Relaxed structures from a DFT study of an adlayer of SiH on Mo(110)

They can include metastable forms and reference structures, such as a clean host or a free molecule. Learned potentials proposed many of the starting structures, and made any amorphous part.

A slab (HMo64Si), relaxed in rev-vdW-DF2 with the first 32 atoms held:
66
Lattice="10.9074 0 0 -3.6358 10.2836 0 0 0 25" pbc="T T F"
Mo 0 0 6
Mo 2.727 0 6
Mo 5.454 0 6
Mo 8.181 0 6
Mo -0.909 2.571 6
Mo 1.818 2.571 6
Mo 4.545 2.571 6
Mo 7.272 2.571 6
Mo -1.818 5.142 6
Mo 0.909 5.142 6
Mo 3.636 5.142 6
Mo 6.363 5.142 6
Mo -2.727 7.713 6
Mo 0 7.713 6
Mo 2.727 7.713 6
Mo 5.454 7.713 6
Mo 0.909 1.285 8.226
Mo 3.636 1.285 8.226
Mo 6.363 1.285 8.226
Mo 9.089 1.285 8.226
Mo 0 3.856 8.226
Mo 2.727 3.856 8.226
Mo 5.454 3.856 8.226
Mo 8.181 3.856 8.226
Mo -0.909 6.427 8.226
Mo 1.818 6.427 8.226
Mo 4.545 6.427 8.226
Mo 7.272 6.427 8.226
Mo -1.818 8.998 8.226
Mo 0.909 8.998 8.226
Mo 3.636 8.998 8.226
Mo 6.363 8.998 8.226
Mo -0.889 2.599 10.423
Mo 2.707 7.685 10.423
Mo 0 0.004 10.47
Mo 2.727 0 10.459
Mo 8.18 0 10.456
Mo 1.827 2.57 10.464
Mo 4.558 2.561 10.473
Mo 7.275 2.572 10.47
Mo 0.909 5.142 10.457
Mo 3.64 5.134 10.464
Mo 6.362 5.142 10.459
Mo 9.085 5.15 10.464
Mo -0.01 7.714 10.464
Mo 5.45 7.712 10.47
Mo 8.167 7.723 10.473
Mo 1.818 10.28 10.47
Mo 0.929 1.274 12.606
Mo 3.655 1.277 12.603
Mo 9.136 1.352 12.594
Mo 5.469 3.841 12.603
Mo -0.001 3.855 12.585
Mo 2.717 3.863 12.599
Mo 8.163 3.872 12.606
Mo -0.9 6.421 12.599
Mo 1.818 6.429 12.585
Mo 4.562 6.412 12.606
Mo 7.256 6.443 12.603
Mo 3.588 8.931 12.594
Mo -1.838 9.008 12.603
Mo 0.889 9.01 12.606
Mo 6.386 1.269 12.688
Mo 6.338 9.016 12.688
Si 8.18 0 14.42
H 8.18 0.003 15.923

A slab (HMo64Si), relaxed in rev-vdW-DF2 with the first 32 atoms held:
66
Lattice="10.9074 0 0 -3.6358 10.2836 0 0 0 25" pbc="T T F"
Mo 0 0 6
Mo 2.727 0 6
Mo 5.454 0 6
Mo 8.181 0 6
Mo -0.909 2.571 6
Mo 1.818 2.571 6
Mo 4.545 2.571 6
Mo 7.272 2.571 6
Mo -1.818 5.142 6
Mo 0.909 5.142 6
Mo 3.636 5.142 6
Mo 6.363 5.142 6
Mo -2.727 7.713 6
Mo 0 7.713 6
Mo 2.727 7.713 6
Mo 5.454 7.713 6
Mo 0.909 1.285 8.226
Mo 3.636 1.285 8.226
Mo 6.363 1.285 8.226
Mo 9.089 1.285 8.226
Mo 0 3.856 8.226
Mo 2.727 3.856 8.226
Mo 5.454 3.856 8.226
Mo 8.181 3.856 8.226
Mo -0.909 6.427 8.226
Mo 1.818 6.427 8.226
Mo 4.545 6.427 8.226
Mo 7.272 6.427 8.226
Mo -1.818 8.998 8.226
Mo 0.909 8.998 8.226
Mo 3.636 8.998 8.226
Mo 6.363 8.998 8.226
Mo 5.476 0.014 10.443
Mo 9.084 5.116 10.443
Mo 2.742 0.007 10.464
Mo -0.903 2.565 10.462
Mo 1.816 2.57 10.458
Mo 4.54 2.575 10.473
Mo 7.273 2.57 10.469
Mo 0.905 5.144 10.468
Mo 3.625 5.15 10.472
Mo 6.357 5.145 10.473
Mo -0.008 7.718 10.461
Mo 2.723 7.716 10.468
Mo 5.454 7.716 10.458
Mo 8.179 7.697 10.465
Mo -3.628 10.278 10.468
Mo 4.552 10.28 10.462
Mo 0.906 1.301 12.618
Mo 3.62 1.311 12.6
Mo 6.36 1.287 12.593
Mo 9.087 1.288 12.594
Mo 0.016 3.826 12.605
Mo 5.465 3.848 12.609
Mo 2.715 3.879 12.604
Mo 8.178 3.859 12.592
Mo -0.932 6.362 12.6
Mo 4.519 6.431 12.604
Mo 7.242 6.434 12.6
Mo 0.963 9.041 12.6
Mo 3.67 8.993 12.605
Mo 6.348 8.996 12.619
Mo 1.81 6.432 12.655
Mo -1.868 9.033 12.683
Si -0.318 7.937 14.422
H -1.757 8.955 14.525

A slab (H3Mo64Si3), relaxed in rev-vdW-DF2 with the first 32 atoms held:
70
Lattice="10.9074 0 0 -3.6358 10.2836 0 0 0 25" pbc="T T F"
Mo 0 0 6
Mo 2.727 0 6
Mo 5.454 0 6
Mo 8.181 0 6
Mo -0.909 2.571 6
Mo 1.818 2.571 6
Mo 4.545 2.571 6
Mo 7.272 2.571 6
Mo -1.818 5.142 6
Mo 0.909 5.142 6
Mo 3.636 5.142 6
Mo 6.363 5.142 6
Mo -2.727 7.713 6
Mo 0 7.713 6
Mo 2.727 7.713 6
Mo 5.454 7.713 6
Mo 0.909 1.285 8.226
Mo 3.636 1.285 8.226
Mo 6.363 1.285 8.226
Mo 9.089 1.285 8.226
Mo 0 3.856 8.226
Mo 2.727 3.856 8.226
Mo 5.454 3.856 8.226
Mo 8.181 3.856 8.226
Mo -0.909 6.427 8.226
Mo 1.818 6.427 8.226
Mo 4.545 6.427 8.226
Mo 7.272 6.427 8.226
Mo -1.818 8.998 8.226
Mo 0.909 8.998 8.226
Mo 3.636 8.998 8.226
Mo 6.363 8.998 8.226
Mo 0.948 5.152 10.445
Mo 3.675 5.162 10.437
Mo 6.41 5.157 10.427
Mo -0.948 10.274 10.445
Mo 4.497 10.269 10.427
Mo 7.232 10.263 10.437
Mo 5.423 0.016 10.485
Mo -0.905 2.567 10.463
Mo 1.818 2.571 10.482
Mo 4.54 2.575 10.463
Mo 7.271 2.571 10.473
Mo -1.788 5.126 10.485
Mo -2.721 7.705 10.457
Mo 0 7.713 10.458
Mo 2.721 7.72 10.457
Mo 5.454 7.713 10.465
Mo 9.018 1.224 12.59
Mo 5.525 3.917 12.59
Mo -0.902 6.437 12.621
Mo 1.821 6.448 12.597
Mo 4.537 6.442 12.59
Mo 7.294 6.41 12.586
Mo -1.822 8.977 12.597
Mo 0.901 8.988 12.621
Mo 3.613 9.015 12.586
Mo 6.369 8.983 12.59
Mo 0.84 1.207 12.668
Mo 3.559 1.211 12.697
Mo 6.307 1.298 12.694
Mo 8.236 3.844 12.694
Mo 0.076 3.931 12.697
Mo 2.796 3.935 12.668
Si 9.96 2.488 14.467
Si 1.817 2.571 14.496
Si 4.582 2.654 14.467
H 9.944 2.462 15.969
H 1.817 2.575 15.995
H 4.597 2.686 15.969

A slab (H3Mo64Si3), relaxed in rev-vdW-DF2 with the first 32 atoms held:
70
Lattice="10.9074 0 0 -3.6358 10.2836 0 0 0 25" pbc="T T F"
Mo 0 0 6
Mo 2.727 0 6
Mo 5.454 0 6
Mo 8.181 0 6
Mo -0.909 2.571 6
Mo 1.818 2.571 6
Mo 4.545 2.571 6
Mo 7.272 2.571 6
Mo -1.818 5.142 6
Mo 0.909 5.142 6
Mo 3.636 5.142 6
Mo 6.363 5.142 6
Mo -2.727 7.713 6
Mo 0 7.713 6
Mo 2.727 7.713 6
Mo 5.454 7.713 6
Mo 0.909 1.285 8.226
Mo 3.636 1.285 8.226
Mo 6.363 1.285 8.226
Mo 9.089 1.285 8.226
Mo 0 3.856 8.226
Mo 2.727 3.856 8.226
Mo 5.454 3.856 8.226
Mo 8.181 3.856 8.226
Mo -0.909 6.427 8.226
Mo 1.818 6.427 8.226
Mo 4.545 6.427 8.226
Mo 7.272 6.427 8.226
Mo -1.818 8.998 8.226
Mo 0.909 8.998 8.226
Mo 3.636 8.998 8.226
Mo 6.363 8.998 8.226
Mo 7.263 2.539 10.435
Mo -0.9 2.597 10.433
Mo 0.918 5.167 10.44
Mo 2.718 7.685 10.427
Mo 0.013 7.751 10.418
Mo 4.532 10.25 10.419
Mo 2.708 0.013 10.469
Mo 5.447 0.002 10.472
Mo 10.902 0.006 10.472
Mo 1.809 2.578 10.488
Mo 4.548 2.563 10.468
Mo -1.815 5.149 10.463
Mo 3.645 5.137 10.462
Mo 6.377 5.134 10.476
Mo 5.47 7.696 10.483
Mo 8.172 7.72 10.476
Mo 3.628 1.29 12.621
Mo 9.087 1.287 12.588
Mo 5.467 3.832 12.616
Mo 2.733 3.857 12.617
Mo 1.834 6.431 12.587
Mo 4.576 6.404 12.614
Mo -0.867 6.484 12.582
Mo 3.605 8.95 12.593
Mo -1.871 9.04 12.617
Mo 0.901 9.003 12.589
Mo 0.922 1.306 12.688
Mo 6.343 1.258 12.669
Mo 8.117 3.821 12.65
Mo 0.052 3.918 12.672
Mo 7.288 6.415 12.71
Mo 6.37 8.956 12.685
Si 4.562 10.248 14.443
Si 9.858 2.591 14.492
Si -1.714 5.163 14.479
H 8.224 0.037 15.943
H 9.831 2.491 15.988
H -1.697 5.245 15.978

A slab (H3Mo64Si3), relaxed in rev-vdW-DF2 with the first 32 atoms held:
70
Lattice="10.9074 0 0 -3.6358 10.2836 0 0 0 25" pbc="T T F"
Mo 0 0 6
Mo 2.727 0 6
Mo 5.454 0 6
Mo 8.181 0 6
Mo -0.909 2.571 6
Mo 1.818 2.571 6
Mo 4.545 2.571 6
Mo 7.272 2.571 6
Mo -1.818 5.142 6
Mo 0.909 5.142 6
Mo 3.636 5.142 6
Mo 6.363 5.142 6
Mo -2.727 7.713 6
Mo 0 7.713 6
Mo 2.727 7.713 6
Mo 5.454 7.713 6
Mo 0.909 1.285 8.226
Mo 3.636 1.285 8.226
Mo 6.363 1.285 8.226
Mo 9.089 1.285 8.226
Mo 0 3.856 8.226
Mo 2.727 3.856 8.226
Mo 5.454 3.856 8.226
Mo 8.181 3.856 8.226
Mo -0.909 6.427 8.226
Mo 1.818 6.427 8.226
Mo 4.545 6.427 8.226
Mo 7.272 6.427 8.226
Mo -1.818 8.998 8.226
Mo 0.909 8.998 8.226
Mo 3.636 8.998 8.226
Mo 6.363 8.998 8.226
Mo 0.006 0.027 10.433
Mo 1.835 2.59 10.428
Mo 3.636 5.112 10.439
Mo -1.814 5.174 10.43
Mo 5.441 7.692 10.424
Mo 1.812 10.255 10.43
Mo 2.726 0.004 10.473
Mo -0.906 2.585 10.475
Mo 4.553 2.56 10.471
Mo 7.281 2.566 10.463
Mo 0.908 5.147 10.467
Mo 6.364 5.136 10.478
Mo -0.015 7.722 10.469
Mo 2.721 7.701 10.475
Mo 8.171 7.723 10.47
Mo 4.544 10.275 10.47
Mo 6.348 1.208 12.601
Mo 0.936 1.337 12.605
Mo 3.634 1.287 12.622
Mo 2.745 3.846 12.581
Mo 0.001 3.853 12.614
Mo 8.22 3.912 12.613
Mo 1.813 6.436 12.609
Mo 4.524 6.369 12.61
Mo -0.96 6.46 12.589
Mo 0.907 9.005 12.598
Mo 6.349 9.006 12.602
Mo 5.487 3.832 12.699
Mo 7.259 6.417 12.675
Mo -1.814 9.021 12.689
Mo 3.621 8.971 12.669
Mo 9.1 1.323 12.756
Si 7.312 2.529 14.45
Si 10.87 0.035 14.466
Si 5.451 7.706 14.459
H 7.266 2.559 15.951
H 5.477 7.746 15.959
H 7.251 10.26 15.966

A slab (H3Mo64Si3), relaxed in rev-vdW-DF2 with the first 32 atoms held:
70
Lattice="10.9074 0 0 -3.6358 10.2836 0 0 0 25" pbc="T T F"
Mo 0 0 6
Mo 2.727 0 6
Mo 5.454 0 6
Mo 8.181 0 6
Mo -0.909 2.571 6
Mo 1.818 2.571 6
Mo 4.545 2.571 6
Mo 7.272 2.571 6
Mo -1.818 5.142 6
Mo 0.909 5.142 6
Mo 3.636 5.142 6
Mo 6.363 5.142 6
Mo -2.727 7.713 6
Mo 0 7.713 6
Mo 2.727 7.713 6
Mo 5.454 7.713 6
Mo 0.909 1.285 8.226
Mo 3.636 1.285 8.226
Mo 6.363 1.285 8.226
Mo 9.089 1.285 8.226
Mo 0 3.856 8.226
Mo 2.727 3.856 8.226
Mo 5.454 3.856 8.226
Mo 8.181 3.856 8.226
Mo -0.909 6.427 8.226
Mo 1.818 6.427 8.226
Mo 4.545 6.427 8.226
Mo 7.272 6.427 8.226
Mo -1.818 8.998 8.226
Mo 0.909 8.998 8.226
Mo 3.636 8.998 8.226
Mo 6.363 8.998 8.226
Mo 1.803 2.548 10.421
Mo -0.902 2.603 10.435
Mo -1.8 5.177 10.419
Mo 2.716 7.674 10.426
Mo 5.464 7.74 10.433
Mo 1.806 10.252 10.436
Mo 8.171 0.009 10.466
Mo 10.886 0.009 10.482
Mo 4.557 2.557 10.483
Mo 7.266 2.574 10.476
Mo 0.921 5.134 10.47
Mo 3.653 5.129 10.469
Mo 6.369 5.148 10.474
Mo 0.006 7.705 10.474
Mo 8.169 7.728 10.475
Mo -0.917 10.275 10.461
Mo 0.917 1.294 12.602
Mo 3.631 1.271 12.61
Mo 2.703 3.779 12.606
Mo 0.011 3.869 12.604
Mo 8.218 3.921 12.59
Mo -0.893 6.41 12.585
Mo 7.253 6.445 12.616
Mo 4.605 6.462 12.608
Mo -1.851 9.018 12.605
Mo 0.912 8.977 12.6
Mo 3.585 8.956 12.59
Mo 6.289 1.22 12.678
Mo 9.139 1.378 12.675
Mo 1.855 6.412 12.68
Mo 6.338 9.023 12.687
Mo 5.46 3.84 12.791
Si 3.668 5.099 14.449
Si 8.067 0.019 14.472
Si 7.334 2.614 14.485
H 3.603 5.163 15.949
H 7.384 2.658 15.985
H 4.433 10.209 15.97

A slab (H6Mo64Si6), relaxed in rev-vdW-DF2 with the first 32 atoms held:
76
Lattice="10.9074 0 0 -3.6358 10.2836 0 0 0 25" pbc="T T F"
Mo 0 0 6
Mo 2.727 0 6
Mo 5.454 0 6
Mo 8.181 0 6
Mo -0.909 2.571 6
Mo 1.818 2.571 6
Mo 4.545 2.571 6
Mo 7.272 2.571 6
Mo -1.818 5.142 6
Mo 0.909 5.142 6
Mo 3.636 5.142 6
Mo 6.363 5.142 6
Mo -2.727 7.713 6
Mo 0 7.713 6
Mo 2.727 7.713 6
Mo 5.454 7.713 6
Mo 0.909 1.285 8.226
Mo 3.636 1.285 8.226
Mo 6.363 1.285 8.226
Mo 9.089 1.285 8.226
Mo 0 3.856 8.226
Mo 2.727 3.856 8.226
Mo 5.454 3.856 8.226
Mo 8.181 3.856 8.226
Mo -0.909 6.427 8.226
Mo 1.818 6.427 8.226
Mo 4.545 6.427 8.226
Mo 7.272 6.427 8.226
Mo -1.818 8.998 8.226
Mo 0.909 8.998 8.226
Mo 3.636 8.998 8.226
Mo 6.363 8.998 8.226
Mo 8.18 0.036 10.428
Mo 1.819 2.535 10.428
Mo 4.56 2.595 10.449
Mo -1.79 5.162 10.425
Mo 3.653 5.161 10.443
Mo 2.71 7.694 10.443
Mo 8.153 7.693 10.425
Mo 1.803 10.26 10.449
Mo -0.884 2.593 10.468
Mo 7.269 2.586 10.465
Mo 0.915 5.106 10.45
Mo 6.357 5.147 10.486
Mo 0.006 7.708 10.486
Mo 5.447 7.749 10.45
Mo -0.907 10.269 10.465
Mo 7.247 10.261 10.468
Mo 2.744 3.842 12.598
Mo 8.215 3.901 12.599
Mo -0.887 6.4 12.601
Mo 7.249 6.455 12.601
Mo -1.853 8.954 12.599
Mo 3.619 9.012 12.598
Mo 0.871 1.236 12.684
Mo 3.7 1.279 12.659
Mo 6.299 1.292 12.658
Mo 9.128 1.335 12.684
Mo -0.001 3.835 12.661
Mo 1.762 6.417 12.663
Mo 4.601 6.437 12.663
Mo 6.364 9.019 12.661
Mo 5.492 3.876 12.777
Mo 0.87 8.978 12.778
Si 7.973 0.058 14.505
Si 2.024 2.514 14.505
Si 7.351 2.629 14.516
Si 3.505 5.146 14.517
Si 2.857 7.709 14.517
Si -0.989 10.225 14.517
H 2.014 2.63 15.999
H 7.392 2.697 16.016
H 3.447 5.042 16.012
H 2.919 7.812 16.012
H -1.03 10.157 16.017
H 4.351 10.225 16

A slab (H6Mo64Si6), relaxed in rev-vdW-DF2 with the first 32 atoms held:
76
Lattice="10.9074 0 0 -3.6358 10.2836 0 0 0 25" pbc="T T F"
Mo 0 0 6
Mo 2.727 0 6
Mo 5.454 0 6
Mo 8.181 0 6
Mo -0.909 2.571 6
Mo 1.818 2.571 6
Mo 4.545 2.571 6
Mo 7.272 2.571 6
Mo -1.818 5.142 6
Mo 0.909 5.142 6
Mo 3.636 5.142 6
Mo 6.363 5.142 6
Mo -2.727 7.713 6
Mo 0 7.713 6
Mo 2.727 7.713 6
Mo 5.454 7.713 6
Mo 0.909 1.285 8.226
Mo 3.636 1.285 8.226
Mo 6.363 1.285 8.226
Mo 9.089 1.285 8.226
Mo 0 3.856 8.226
Mo 2.727 3.856 8.226
Mo 5.454 3.856 8.226
Mo 8.181 3.856 8.226
Mo -0.909 6.427 8.226
Mo 1.818 6.427 8.226
Mo 4.545 6.427 8.226
Mo 7.272 6.427 8.226
Mo -1.818 8.998 8.226
Mo 0.909 8.998 8.226
Mo 3.636 8.998 8.226
Mo 6.363 8.998 8.226
Mo 2.75 0.013 10.439
Mo -0.913 2.606 10.443
Mo 1.798 2.554 10.418
Mo 6.336 5.125 10.437
Mo 9.068 5.165 10.405
Mo -2.71 7.749 10.44
Mo 2.72 7.671 10.432
Mo 5.476 7.725 10.442
Mo 1.839 10.276 10.389
Mo 8.193 0.001 10.475
Mo 10.899 0.004 10.503
Mo 4.542 2.546 10.471
Mo 7.274 2.58 10.497
Mo 0.9 5.142 10.484
Mo 3.631 5.128 10.481
Mo 0.009 7.708 10.478
Mo 0.92 1.302 12.602
Mo 3.623 1.273 12.598
Mo 2.699 3.814 12.607
Mo 0.003 3.873 12.615
Mo 8.205 3.892 12.642
Mo 7.257 6.452 12.592
Mo 3.625 8.948 12.593
Mo 0.931 9.025 12.58
Mo 6.309 1.185 12.677
Mo 9.149 1.365 12.703
Mo -0.913 6.356 12.654
Mo 4.529 6.474 12.655
Mo -1.795 9.057 12.68
Mo 5.428 3.773 12.765
Mo 1.813 6.429 12.804
Mo 6.381 9.066 12.776
Si 7.35 2.506 14.511
Si 3.579 5.097 14.528
Si 6.212 5.424 14.521
Si -2.647 7.583 14.513
Si 0.014 7.779 14.501
Si 4.543 10.211 14.505
H 7.334 2.603 16.009
H 3.524 5.007 16.027
H 6.338 5.403 16.014
H 8.186 7.519 16.009
H 0.076 7.88 15.998
H 4.467 10.143 16.005

A slab (H6Mo64Si6), relaxed in rev-vdW-DF2 with the first 32 atoms held:
76
Lattice="10.9074 0 0 -3.6358 10.2836 0 0 0 25" pbc="T T F"
Mo 0 0 6
Mo 2.727 0 6
Mo 5.454 0 6
Mo 8.181 0 6
Mo -0.909 2.571 6
Mo 1.818 2.571 6
Mo 4.545 2.571 6
Mo 7.272 2.571 6
Mo -1.818 5.142 6
Mo 0.909 5.142 6
Mo 3.636 5.142 6
Mo 6.363 5.142 6
Mo -2.727 7.713 6
Mo 0 7.713 6
Mo 2.727 7.713 6
Mo 5.454 7.713 6
Mo 0.909 1.285 8.226
Mo 3.636 1.285 8.226
Mo 6.363 1.285 8.226
Mo 9.089 1.285 8.226
Mo 0 3.856 8.226
Mo 2.727 3.856 8.226
Mo 5.454 3.856 8.226
Mo 8.181 3.856 8.226
Mo -0.909 6.427 8.226
Mo 1.818 6.427 8.226
Mo 4.545 6.427 8.226
Mo 7.272 6.427 8.226
Mo -1.818 8.998 8.226
Mo 0.909 8.998 8.226
Mo 3.636 8.998 8.226
Mo 6.363 8.998 8.226
Mo 5.437 0.003 10.396
Mo 1.8 2.546 10.427
Mo 4.531 2.593 10.42
Mo -1.812 5.127 10.398
Mo 3.648 5.174 10.446
Mo -2.706 7.711 10.386
Mo 5.47 7.727 10.441
Mo 8.178 0.008 10.466
Mo 7.265 2.576 10.473
Mo 9.996 2.565 10.512
Mo 0.917 5.133 10.472
Mo 6.365 5.142 10.47
Mo 0.016 7.707 10.479
Mo 2.727 7.719 10.504
Mo -0.91 10.278 10.478
Mo 7.259 10.264 10.467
Mo 3.651 1.291 12.632
Mo 6.327 1.257 12.591
Mo 2.714 3.857 12.599
Mo -0.901 6.347 12.586
Mo 7.288 6.472 12.571
Mo 3.652 9.012 12.625
Mo 6.334 9.011 12.592
Mo 0.852 1.226 12.697
Mo 9.057 1.301 12.729
Mo -0.002 3.829 12.682
Mo 5.421 3.797 12.702
Mo 8.224 3.939 12.684
Mo 4.582 6.48 12.686
Mo -1.852 8.906 12.66
Mo 0.97 9.072 12.7
Mo 1.835 6.481 12.79
Si 7.206 2.548 14.487
Si 1.946 2.559 14.503
Si 3.575 5.109 14.515
Si 6.41 5.264 14.502
Si 0.011 7.609 14.49
Si -0.909 10.25 14.518
H 7.171 2.525 15.989
H 1.979 2.643 16
H 3.597 5.008 16.011
H 6.431 5.274 16.003
H -0.086 7.6 15.989
H -0.92 10.229 16.018

A slab (H6Mo64Si6), relaxed in rev-vdW-DF2 with the first 32 atoms held:
76
Lattice="10.9074 0 0 -3.6358 10.2836 0 0 0 25" pbc="T T F"
Mo 0 0 6
Mo 2.727 0 6
Mo 5.454 0 6
Mo 8.181 0 6
Mo -0.909 2.571 6
Mo 1.818 2.571 6
Mo 4.545 2.571 6
Mo 7.272 2.571 6
Mo -1.818 5.142 6
Mo 0.909 5.142 6
Mo 3.636 5.142 6
Mo 6.363 5.142 6
Mo -2.727 7.713 6
Mo 0 7.713 6
Mo 2.727 7.713 6
Mo 5.454 7.713 6
Mo 0.909 1.285 8.226
Mo 3.636 1.285 8.226
Mo 6.363 1.285 8.226
Mo 9.089 1.285 8.226
Mo 0 3.856 8.226
Mo 2.727 3.856 8.226
Mo 5.454 3.856 8.226
Mo 8.181 3.856 8.226
Mo -0.909 6.427 8.226
Mo 1.818 6.427 8.226
Mo 4.545 6.427 8.226
Mo 7.272 6.427 8.226
Mo -1.818 8.998 8.226
Mo 0.909 8.998 8.226
Mo 3.636 8.998 8.226
Mo 6.363 8.998 8.226
Mo 0.007 0.003 10.427
Mo -0.879 2.579 10.436
Mo 4.564 2.598 10.444
Mo 9.07 5.106 10.449
Mo 3.628 5.155 10.38
Mo 8.161 7.683 10.448
Mo 4.532 10.262 10.425
Mo 2.729 0.008 10.482
Mo 5.462 0.033 10.471
Mo 1.827 2.569 10.468
Mo 7.289 2.557 10.479
Mo 6.369 5.134 10.483
Mo 0.918 5.165 10.453
Mo -0.012 7.722 10.458
Mo 2.692 7.708 10.464
Mo 5.449 7.71 10.455
Mo 9.115 1.269 12.608
Mo 5.51 3.817 12.609
Mo 2.757 3.934 12.572
Mo -0.965 6.393 12.602
Mo 4.49 6.392 12.576
Mo 6.397 8.999 12.639
Mo 0.927 1.207 12.727
Mo 6.366 1.289 12.678
Mo 3.678 1.359 12.686
Mo 0.025 3.89 12.663
Mo 8.175 3.884 12.678
Mo 7.249 6.419 12.7
Mo 1.789 6.462 12.677
Mo -1.878 8.932 12.676
Mo 3.593 8.964 12.676
Mo 0.94 9.069 12.7
Si 10.021 2.496 14.516
Si 1.752 2.832 14.501
Si -0.098 7.674 14.499
Si 5.33 7.687 14.489
Si -0.83 10.238 14.526
Si 4.7 10.249 14.51
H 2.77 0.051 16.024
H 8.341 0.077 16.005
H 9.917 2.44 16.011
H 1.851 2.793 15.998
H -0.086 7.568 15.998
H 5.31 7.584 15.987

A slab (H9Mo64Si9), relaxed in rev-vdW-DF2 with the first 32 atoms held:
82
Lattice="10.9074 0 0 -3.6358 10.2836 0 0 0 25" pbc="T T F"
Mo 0 0 6
Mo 2.727 0 6
Mo 5.454 0 6
Mo 8.181 0 6
Mo -0.909 2.571 6
Mo 1.818 2.571 6
Mo 4.545 2.571 6
Mo 7.272 2.571 6
Mo -1.818 5.142 6
Mo 0.909 5.142 6
Mo 3.636 5.142 6
Mo 6.363 5.142 6
Mo -2.727 7.713 6
Mo 0 7.713 6
Mo 2.727 7.713 6
Mo 5.454 7.713 6
Mo 0.909 1.285 8.226
Mo 3.636 1.285 8.226
Mo 6.363 1.285 8.226
Mo 9.089 1.285 8.226
Mo 0 3.856 8.226
Mo 2.727 3.856 8.226
Mo 5.454 3.856 8.226
Mo 8.181 3.856 8.226
Mo -0.909 6.427 8.226
Mo 1.818 6.427 8.226
Mo 4.545 6.427 8.226
Mo 7.272 6.427 8.226
Mo -1.818 8.998 8.226
Mo 0.909 8.998 8.226
Mo 3.636 8.998 8.226
Mo 6.363 8.998 8.226
Mo 2.761 0.008 10.447
Mo 8.193 0.029 10.431
Mo 1.808 2.544 10.425
Mo 4.547 2.574 10.439
Mo 3.648 5.152 10.441
Mo 9.079 5.157 10.421
Mo -2.719 7.711 10.4
Mo 2.709 7.696 10.449
Mo 1.827 10.274 10.43
Mo -0.898 2.605 10.471
Mo 7.27 2.582 10.484
Mo 0.899 5.126 10.477
Mo 6.341 5.126 10.451
Mo 0.009 7.716 10.506
Mo 5.454 7.729 10.47
Mo 7.249 10.262 10.467
Mo 2.738 3.827 12.598
Mo 7.264 6.479 12.59
Mo -1.887 9.025 12.608
Mo 3.64 9.002 12.61
Mo 0.877 1.27 12.668
Mo 3.676 1.269 12.651
Mo 6.315 1.258 12.655
Mo 9.124 1.33 12.698
Mo -0.015 3.839 12.682
Mo 5.47 3.804 12.738
Mo 8.228 3.89 12.651
Mo -0.875 6.37 12.682
Mo 1.841 6.38 12.726
Mo 4.553 6.426 12.702
Mo 6.353 9.05 12.705
Mo 0.903 9.012 12.787
Si 1.966 2.518 14.516
Si 7.348 2.548 14.534
Si 3.604 4.979 14.544
Si 6.351 5.363 14.529
Si -2.519 7.536 14.493
Si -0.912 10.202 14.539
Si 4.456 10.275 14.527
Si 0.313 7.329 14.62
Si 2.958 7.727 14.561
H 2.001 2.638 16.012
H 7.327 2.624 16.035
H 3.554 4.955 16.042
H 6.407 5.359 16.027
H -2.604 7.578 15.989
H -1.009 10.124 16.034
H 4.422 10.166 16.024
H 0.279 7.395 16.12
H 3.051 7.764 16.057

A slab (H9Mo64Si9), relaxed in rev-vdW-DF2 with the first 32 atoms held:
82
Lattice="10.9074 0 0 -3.6358 10.2836 0 0 0 25" pbc="T T F"
Mo 0 0 6
Mo 2.727 0 6
Mo 5.454 0 6
Mo 8.181 0 6
Mo -0.909 2.571 6
Mo 1.818 2.571 6
Mo 4.545 2.571 6
Mo 7.272 2.571 6
Mo -1.818 5.142 6
Mo 0.909 5.142 6
Mo 3.636 5.142 6
Mo 6.363 5.142 6
Mo -2.727 7.713 6
Mo 0 7.713 6
Mo 2.727 7.713 6
Mo 5.454 7.713 6
Mo 0.909 1.285 8.226
Mo 3.636 1.285 8.226
Mo 6.363 1.285 8.226
Mo 9.089 1.285 8.226
Mo 0 3.856 8.226
Mo 2.727 3.856 8.226
Mo 5.454 3.856 8.226
Mo 8.181 3.856 8.226
Mo -0.909 6.427 8.226
Mo 1.818 6.427 8.226
Mo 4.545 6.427 8.226
Mo 7.272 6.427 8.226
Mo -1.818 8.998 8.226
Mo 0.909 8.998 8.226
Mo 3.636 8.998 8.226
Mo 6.363 8.998 8.226
Mo 0.004 0.001 10.445
Mo -0.892 2.591 10.435
Mo 7.285 2.562 10.428
Mo 3.639 5.144 10.395
Mo 9.076 5.124 10.449
Mo -0.017 7.717 10.4
Mo 4.53 10.26 10.434
Mo 2.727 0.01 10.493
Mo 5.46 0.039 10.461
Mo 1.82 2.551 10.459
Mo 4.565 2.588 10.469
Mo 6.365 5.143 10.492
Mo 0.915 5.158 10.472
Mo 2.713 7.697 10.464
Mo 5.467 7.728 10.451
Mo 8.168 7.685 10.464
Mo 9.078 1.279 12.592
Mo 2.739 3.885 12.617
Mo -0.899 6.43 12.613
Mo 4.537 6.424 12.613
Mo 0.956 8.936 12.603
Mo 0.872 1.297 12.708
Mo 6.348 1.31 12.675
Mo 5.477 3.833 12.672
Mo 0.006 3.859 12.697
Mo 8.106 3.876 12.664
Mo 1.816 6.426 12.686
Mo -1.844 9.017 12.695
Mo 3.605 8.981 12.698
Mo 6.412 8.991 12.673
Mo 3.642 1.3 12.788
Mo 7.267 6.433 12.757
Si 5.242 0.036 14.537
Si 9.714 2.593 14.532
Si -1.739 5.177 14.536
Si 3.656 5.152 14.491
Si 5.356 7.689 14.54
Si -0.186 7.825 14.496
Si 4.746 10.273 14.531
Si 2.243 0.203 14.638
Si 1.732 2.81 14.558
H 8.361 0.102 16.026
H 9.758 2.472 16.026
H 3.667 5.139 15.99
H -1.657 5.283 16.032
H 5.286 7.587 16.036
H -0.136 7.779 15.993
H 1.682 10.206 16.031
H 2.252 0.171 16.14
H 1.727 2.932 16.052
